Relaxed structures from a DFT study of P2 adsorbed on Al-terminated θ-CuAl2(001)

They can include metastable forms and reference structures, such as a clean host or a free molecule. Learned potentials proposed many of the starting structures, and made any amorphous part.

A slab (Al64Cu24P2), relaxed in rev-vdW-DF2 with the first 48 atoms held:
90
Lattice="12.0884 0 0 0 12.0884 0 0 0 22.5" pbc="T T F"
Al 3.979 0.957 6
Al 10.023 0.957 6
Al 0.957 2.065 6
Al 7.001 2.065 6
Al 5.088 3.979 6
Al 11.132 3.979 6
Al 2.065 5.088 6
Al 8.11 5.088 6
Al 3.979 7.001 6
Al 10.023 7.001 6
Al 0.957 8.11 6
Al 7.001 8.11 6
Al 5.088 10.023 6
Al 11.132 10.023 6
Al 2.065 11.132 6
Al 8.11 11.132 6
Cu 0 0 7.218
Cu 6.044 0 7.218
Cu 3.022 3.022 7.218
Cu 9.066 3.022 7.218
Cu 0 6.044 7.218
Cu 6.044 6.044 7.218
Cu 3.022 9.066 7.218
Cu 9.066 9.066 7.218
Al 2.065 0.957 8.435
Al 8.11 0.957 8.435
Al 5.088 2.065 8.435
Al 11.132 2.065 8.435
Al 0.957 3.979 8.435
Al 7.001 3.979 8.435
Al 3.979 5.088 8.435
Al 10.023 5.088 8.435
Al 2.065 7.001 8.435
Al 8.11 7.001 8.435
Al 5.088 8.11 8.435
Al 11.132 8.11 8.435
Al 0.957 10.023 8.435
Al 7.001 10.023 8.435
Al 3.979 11.132 8.435
Al 10.023 11.132 8.435
Cu 0 0 9.653
Cu 6.044 0 9.653
Cu 3.022 3.022 9.653
Cu 9.066 3.022 9.653
Cu 0 6.044 9.653
Cu 6.044 6.044 9.653
Cu 3.022 9.066 9.653
Cu 9.066 9.066 9.653
Al 10.032 0.927 10.787
Al 3.981 0.961 10.806
Al 0.953 2.095 10.78
Al 11.135 3.949 10.78
Al 2.056 5.117 10.787
Al 8.107 5.083 10.806
Al 3.943 7.018 10.793
Al 10.019 6.992 10.794
Al 6.993 8.122 10.819
Al 5.095 10.01 10.819
Al 2.069 11.14 10.794
Al 8.145 11.115 10.793
Al 7.002 2.06 10.863
Al 5.086 3.984 10.863
Al 0.942 8.11 10.881
Al 11.147 10.023 10.881
Cu 0.037 0.03 12.079
Cu 6.119 0.004 12.144
Cu 9.052 2.94 12.139
Cu 3.036 3.104 12.138
Cu 5.969 6.04 12.144
Cu 12.051 6.014 12.079
Cu 9.13 9.047 12.166
Cu 2.958 9.085 12.166
Al 8.441 0.623 13.062
Al 2.127 1.039 13.082
Al 5.12 2.091 13.126
Al 11.168 2.068 13.121
Al 0.921 3.978 13.122
Al 6.968 3.953 13.126
Al 9.962 5.005 13.082
Al 3.647 5.421 13.061
Al 8.068 6.915 13.093
Al 5.094 8.156 13.113
Al 6.995 9.977 13.113
Al 4.021 11.217 13.093
Al 10.74 7.67 13.419
Al 1.348 10.462 13.419
Al 1.709 7.286 13.495
Al 10.379 10.847 13.495
P 0.098 7.951 15.215
P 11.99 10.182 15.215

A slab (Al64Cu24P2), relaxed in rev-vdW-DF2 with the first 48 atoms held:
90
Lattice="12.0884 0 0 0 12.0884 0 0 0 22.5" pbc="T T F"
Al 3.979 0.957 6
Al 10.023 0.957 6
Al 0.957 2.065 6
Al 7.001 2.065 6
Al 5.088 3.979 6
Al 11.132 3.979 6
Al 2.065 5.088 6
Al 8.11 5.088 6
Al 3.979 7.001 6
Al 10.023 7.001 6
Al 0.957 8.11 6
Al 7.001 8.11 6
Al 5.088 10.023 6
Al 11.132 10.023 6
Al 2.065 11.132 6
Al 8.11 11.132 6
Cu 0 0 7.218
Cu 6.044 0 7.218
Cu 3.022 3.022 7.218
Cu 9.066 3.022 7.218
Cu 0 6.044 7.218
Cu 6.044 6.044 7.218
Cu 3.022 9.066 7.218
Cu 9.066 9.066 7.218
Al 2.065 0.957 8.435
Al 8.11 0.957 8.435
Al 5.088 2.065 8.435
Al 11.132 2.065 8.435
Al 0.957 3.979 8.435
Al 7.001 3.979 8.435
Al 3.979 5.088 8.435
Al 10.023 5.088 8.435
Al 2.065 7.001 8.435
Al 8.11 7.001 8.435
Al 5.088 8.11 8.435
Al 11.132 8.11 8.435
Al 0.957 10.023 8.435
Al 7.001 10.023 8.435
Al 3.979 11.132 8.435
Al 10.023 11.132 8.435
Cu 0 0 9.653
Cu 6.044 0 9.653
Cu 3.022 3.022 9.653
Cu 9.066 3.022 9.653
Cu 0 6.044 9.653
Cu 6.044 6.044 9.653
Cu 3.022 9.066 9.653
Cu 9.066 9.066 9.653
Al 10.002 0.924 10.786
Al 3.98 0.963 10.836
Al 0.936 2.096 10.771
Al 6.989 2.078 10.825
Al 5.1 3.991 10.819
Al 8.125 5.11 10.779
Al 3.962 6.979 10.779
Al 6.987 8.099 10.818
Al 5.099 10.012 10.825
Al 11.153 9.993 10.771
Al 8.109 11.127 10.836
Al 2.087 11.165 10.785
Al 11.116 3.989 10.865
Al 2.05 5.103 10.882
Al 10.038 6.986 10.882
Al 0.972 8.1 10.866
Cu 0 0.002 12.055
Cu 6.044 0.001 12.141
Cu 3.092 3.025 12.123
Cu 9.069 2.981 12.107
Cu 6.043 6.045 12.108
Cu 3.019 9.108 12.107
Cu 8.996 9.064 12.123
Cu -0.001 6.045 12.273
Al 8.197 0.843 13.083
Al 2.002 0.993 13.135
Al 11.131 2.005 13.071
Al 5.217 2.147 13.098
Al 1.053 3.75 13.147
Al 7.048 4.024 13.145
Al 3.933 5.172 13.085
Al 8.151 6.919 13.086
Al 5.04 8.066 13.145
Al 11.037 8.341 13.146
Al 6.872 9.942 13.097
Al 0.959 10.086 13.069
Al 10.089 11.096 13.135
Al 3.892 11.245 13.085
Al 9.862 4.955 13.295
Al 2.222 7.137 13.3
P 11.814 4.949 14.666
P 0.269 7.14 14.671

A slab (Al64Cu24P2), relaxed in rev-vdW-DF2 with the first 48 atoms held:
90
Lattice="12.0884 0 0 0 12.0884 0 0 0 22.5" pbc="T T F"
Al 3.979 0.957 6
Al 10.023 0.957 6
Al 0.957 2.065 6
Al 7.001 2.065 6
Al 5.088 3.979 6
Al 11.132 3.979 6
Al 2.065 5.088 6
Al 8.11 5.088 6
Al 3.979 7.001 6
Al 10.023 7.001 6
Al 0.957 8.11 6
Al 7.001 8.11 6
Al 5.088 10.023 6
Al 11.132 10.023 6
Al 2.065 11.132 6
Al 8.11 11.132 6
Cu 0 0 7.218
Cu 6.044 0 7.218
Cu 3.022 3.022 7.218
Cu 9.066 3.022 7.218
Cu 0 6.044 7.218
Cu 6.044 6.044 7.218
Cu 3.022 9.066 7.218
Cu 9.066 9.066 7.218
Al 2.065 0.957 8.435
Al 8.11 0.957 8.435
Al 5.088 2.065 8.435
Al 11.132 2.065 8.435
Al 0.957 3.979 8.435
Al 7.001 3.979 8.435
Al 3.979 5.088 8.435
Al 10.023 5.088 8.435
Al 2.065 7.001 8.435
Al 8.11 7.001 8.435
Al 5.088 8.11 8.435
Al 11.132 8.11 8.435
Al 0.957 10.023 8.435
Al 7.001 10.023 8.435
Al 3.979 11.132 8.435
Al 10.023 11.132 8.435
Cu 0 0 9.653
Cu 6.044 0 9.653
Cu 3.022 3.022 9.653
Cu 9.066 3.022 9.653
Cu 0 6.044 9.653
Cu 6.044 6.044 9.653
Cu 3.022 9.066 9.653
Cu 9.066 9.066 9.653
Al 3.964 0.958 10.826
Al 10.038 0.956 10.826
Al 0.933 2.071 10.79
Al 6.992 2.088 10.832
Al 5.086 3.983 10.826
Al 2.062 5.084 10.829
Al 8.126 5.12 10.791
Al 3.94 7 10.769
Al 0.945 8.109 10.808
Al 6.945 8.142 10.766
Al 5.061 10.042 10.835
Al 11.133 10.006 10.772
Al 2.051 11.148 10.844
Al 8.123 11.157 10.826
Al 11.141 3.983 10.882
Al 10.035 7.013 10.915
Cu 6.051 0.02 12.137
Cu 3.029 3.045 12.131
Cu 9.067 3.012 12.135
Cu 0.024 6.041 12.105
Cu 5.978 6.05 12.086
Cu 2.981 9.148 12.135
Cu 9.011 9.067 12.112
Cu 0.001 12.05 12.128
Al 0.715 9.83 13.041
Al 8.192 0.878 13.098
Al 2.034 0.985 13.14
Al 11.16 2.045 13.122
Al 5.174 2.159 13.095
Al 7.018 4.037 13.14
Al 3.88 5.198 13.053
Al 7.987 7.024 13.067
Al 5.024 8.091 13.128
Al 6.885 9.957 13.077
Al 10.031 11.085 13.14
Al 3.923 11.256 13.112
Al 0.986 3.81 13.246
Al 9.88 5.076 13.177
Al 2.141 7.191 13.241
Al 10.863 8.039 13.438
P 0.633 5.838 14.451
P 10.607 6.293 15.1

A slab (Al64Cu24P2), relaxed in rev-vdW-DF2 with the first 48 atoms held:
90
Lattice="12.0884 0 0 0 12.0884 0 0 0 22.5" pbc="T T F"
Al 3.979 0.957 6
Al 10.023 0.957 6
Al 0.957 2.065 6
Al 7.001 2.065 6
Al 5.088 3.979 6
Al 11.132 3.979 6
Al 2.065 5.088 6
Al 8.11 5.088 6
Al 3.979 7.001 6
Al 10.023 7.001 6
Al 0.957 8.11 6
Al 7.001 8.11 6
Al 5.088 10.023 6
Al 11.132 10.023 6
Al 2.065 11.132 6
Al 8.11 11.132 6
Cu 0 0 7.218
Cu 6.044 0 7.218
Cu 3.022 3.022 7.218
Cu 9.066 3.022 7.218
Cu 0 6.044 7.218
Cu 6.044 6.044 7.218
Cu 3.022 9.066 7.218
Cu 9.066 9.066 7.218
Al 2.065 0.957 8.435
Al 8.11 0.957 8.435
Al 5.088 2.065 8.435
Al 11.132 2.065 8.435
Al 0.957 3.979 8.435
Al 7.001 3.979 8.435
Al 3.979 5.088 8.435
Al 10.023 5.088 8.435
Al 2.065 7.001 8.435
Al 8.11 7.001 8.435
Al 5.088 8.11 8.435
Al 11.132 8.11 8.435
Al 0.957 10.023 8.435
Al 7.001 10.023 8.435
Al 3.979 11.132 8.435
Al 10.023 11.132 8.435
Cu 0 0 9.653
Cu 6.044 0 9.653
Cu 3.022 3.022 9.653
Cu 9.066 3.022 9.653
Cu 0 6.044 9.653
Cu 6.044 6.044 9.653
Cu 3.022 9.066 9.653
Cu 9.066 9.066 9.653
Al 3.975 0.964 10.82
Al 10.034 0.958 10.816
Al 0.96 2.065 10.829
Al 6.98 2.127 10.847
Al 11.146 3.97 10.825
Al 2.095 5.101 10.793
Al 8.102 5.071 10.819
Al 4 6.997 10.805
Al 10.009 6.981 10.827
Al 6.987 8.116 10.786
Al 5.087 10.007 10.832
Al 11.145 10.018 10.82
Al 2.08 11.135 10.803
Al 8.135 11.14 10.831
Al 5.067 4.005 10.874
Al 0.965 8.105 10.868
Cu 6.043 0.05 12.003
Cu 0.025 0.007 12.136
Cu 3.025 3.022 12.105
Cu 6.057 6.044 12.082
Cu 0.039 6.054 12.147
Cu 9.052 9.082 12.137
Cu 9.042 3.002 12.164
Cu 3.035 9.031 12.161
Al 2.163 0.857 13.069
Al 11.182 2.107 13.112
Al 0.961 3.956 13.117
Al 9.991 5.143 13.096
Al 2.329 6.747 13.061
Al 8.105 6.997 13.113
Al 5.12 8.064 13.135
Al 11.165 8.161 13.105
Al 0.939 10.002 13.116
Al 10.012 11.185 13.095
Al 8.154 0.932 13.24
Al 7.126 4.101 13.25
Al 6.982 9.92 13.212
Al 4.001 11.056 13.277
Al 4.891 1.916 13.374
Al 4.218 4.874 13.442
P 6.133 11.912 14.337
P 5.587 3.545 14.917
